Relaxed structures: Gd3Si5 on InGaP2(110)

The contact is strained to fit the semiconductor's face, in one or more orientations, and the learned potential PET-MAD chose the terminations. DFT then relaxed each cell, with the semiconductor's middle held.

A periodic cell with two interfaces (Ga26Gd33In28P56Si40), relaxed in r2SCAN:
183
Lattice="8.0041 0 0 0 11.4271 0 -3.8506 3.7894 43.9334" pbc="T T T"
In 2.001 2.857 0
In 6.003 2.857 0
P 0 4.406 0
P 4.002 4.406 0
In 2.001 8.57 0
In 6.003 8.57 0
P 0 10.119 0
P 4.002 10.119 0
P 2.001 1.308 2.001
P 6.003 1.308 2.001
Ga 0 5.714 2.001
Ga 4.002 5.714 2.001
P 2.001 7.021 2.001
P 6.003 7.021 2.001
Ga 0 11.427 2.001
Ga 4.002 11.427 2.001
In 2.001 2.857 4.002
In 6.003 2.857 4.002
P 0 4.406 4.002
P 4.002 4.406 4.002
In 2.001 8.57 4.002
In 6.003 8.57 4.002
P 0 10.119 4.002
P 4.002 10.119 4.002
P 2.001 1.308 6.003
P 6.003 1.308 6.003
Ga 0 5.714 6.003
Ga 4.002 5.714 6.003
P 2.001 7.021 6.003
P 6.003 7.021 6.003
Ga 0 11.427 6.003
Ga 4.002 11.427 6.003
P 0.013 10.041 7.88
P 4.024 10.071 7.931
In 6.042 2.849 8.024
In 1.988 2.853 8.042
P 0.011 4.427 8.02
P 4.012 4.388 8.003
In 2.022 8.525 8.04
In 6.013 8.513 8.049
Ga 0.059 11.277 9.816
Ga 3.959 5.79 9.935
Ga 4.034 11.369 9.881
P 2.037 1.271 10.063
P 6.064 1.269 10.077
P 1.959 7.02 10.056
P 6.018 6.996 10.057
Ga -0.002 5.584 10.155
In 6.145 3.475 11.66
P 0.065 9.963 11.828
P 4.068 10.078 11.861
P 4.089 4.847 12.063
In 2.082 8.479 12.14
In 6.055 8.48 12.123
In 2.57 2.86 12.229
Gd 0 1.132 12.526
Ga 0.427 4.561 12.633
Ga 4.092 12.086 13.082
P 6.162 11.708 14.526
P 6.302 3.905 14.556
P 2.15 7.793 14.589
P 6.134 7.841 14.617
P 2.041 11.791 14.582
Gd 4.231 5.869 14.93
Gd 0.108 5.972 15.335
Gd 0.151 9.73 15.401
Gd 4.128 9.713 15.407
Gd 4.201 2.157 15.655
Gd 0.133 2.19 15.796
Si 2.197 4.16 16.55
Si 6.086 4.196 16.77
Si 2.165 11.623 16.785
Si 6.162 11.635 16.754
Si 6.131 6.309 17.641
Si 2.192 6.216 17.668
Si 2.147 9.508 17.728
Si 6.151 9.522 17.728
Si 2.184 2.241 17.921
Si 6.141 2.21 17.966
Gd 0.165 11.647 18.899
Gd 4.15 11.65 18.898
Gd 0.162 4.084 18.977
Gd 4.144 4.09 19.003
Gd 0.155 7.91 19.052
Gd 4.152 7.92 19.081
Si 2.151 5.955 20.044
Si 6.159 5.965 20.035
Si 2.155 9.966 20.15
Si 6.159 9.981 20.161
Si 6.151 1.831 20.311
Si 2.166 1.876 20.27
Si -1.847 4.003 21.268
Si 2.159 4.003 21.29
Si -1.847 7.922 21.289
Si 2.154 7.923 21.274
Gd 0.158 5.959 22.317
Gd 4.152 5.96 22.323
Gd 0.164 9.73 22.429
Gd 4.148 9.729 22.434
Gd 0.152 2.223 22.454
Gd 4.162 2.225 22.462
Si -1.844 11.673 23.314
Si 2.157 11.66 23.346
Si 2.154 7.734 23.636
Si -1.845 4.268 23.663
Si 2.153 4.28 23.665
Si -1.843 7.647 23.681
Si -1.843 2.159 24.714
Si 2.157 2.174 24.669
Si -1.843 9.775 24.692
Si 2.156 9.782 24.812
Gd 0.167 11.681 25.742
Gd 4.148 11.68 25.741
Gd 0.147 4.017 25.925
Gd 4.169 4.016 25.925
Gd 0.148 7.901 25.875
Gd 4.168 7.901 25.873
Si 2.158 5.937 26.94
Si -1.843 5.951 26.863
Si 2.158 13.574 27.033
Si -1.845 9.927 27.107
Si -1.844 13.444 27.118
Si 2.158 11.49 27.985
Si 2.158 7.965 28.14
Si -1.845 7.882 28.248
Si -1.845 4.044 28.354
Si 2.157 4.045 28.452
Gd 0.164 6.047 29.185
Gd 4.15 6.046 29.183
Gd 0.18 13.425 29.213
Gd 4.136 13.425 29.212
Gd 0.184 9.758 29.251
Gd 4.13 9.758 29.25
Gd -1.846 3.871 31.436
Gd 2.158 3.905 31.467
In 2.157 7.028 31.517
In -1.846 11.772 31.456
In 2.157 11.804 31.545
In -1.845 6.958 31.602
P 0.133 8.534 31.814
P 4.18 8.533 31.815
P 0.159 13.629 32.136
P 4.155 13.628 32.136
P -1.847 5.151 33.873
P 2.156 5.158 33.878
P -1.846 10.815 33.865
P 2.156 10.8 33.917
Ga 0.152 9.518 33.956
Ga 4.16 9.519 33.956
Ga 0.154 3.769 34.056
Ga 4.158 3.769 34.056
In -1.848 6.661 35.941
In 2.154 6.665 35.941
P 0.151 8.192 35.932
P 4.158 8.192 35.932
In -1.847 12.328 35.879
In 2.154 12.343 35.897
P 0.149 13.88 35.989
P 4.16 13.879 35.989
Ga 0.151 3.789 37.93
Ga 4.154 3.789 37.93
P -1.85 5.097 37.93
P 2.152 5.097 37.93
Ga 0.151 9.503 37.93
Ga 4.154 9.503 37.93
P -1.85 10.811 37.93
P 2.152 10.811 37.93
In -1.85 6.646 39.931
In 2.152 6.646 39.931
P 0.151 8.195 39.931
P 4.154 8.195 39.931
In -1.85 12.36 39.931
In 2.152 12.36 39.931
P 0.151 13.909 39.931
P 4.154 13.909 39.931
Ga 0.151 3.789 41.932
Ga 4.154 3.789 41.932
P -1.85 5.097 41.932
P 2.152 5.097 41.932
Ga 0.151 9.503 41.932
Ga 4.154 9.503 41.932
P -1.85 10.811 41.932
P 2.152 10.811 41.932
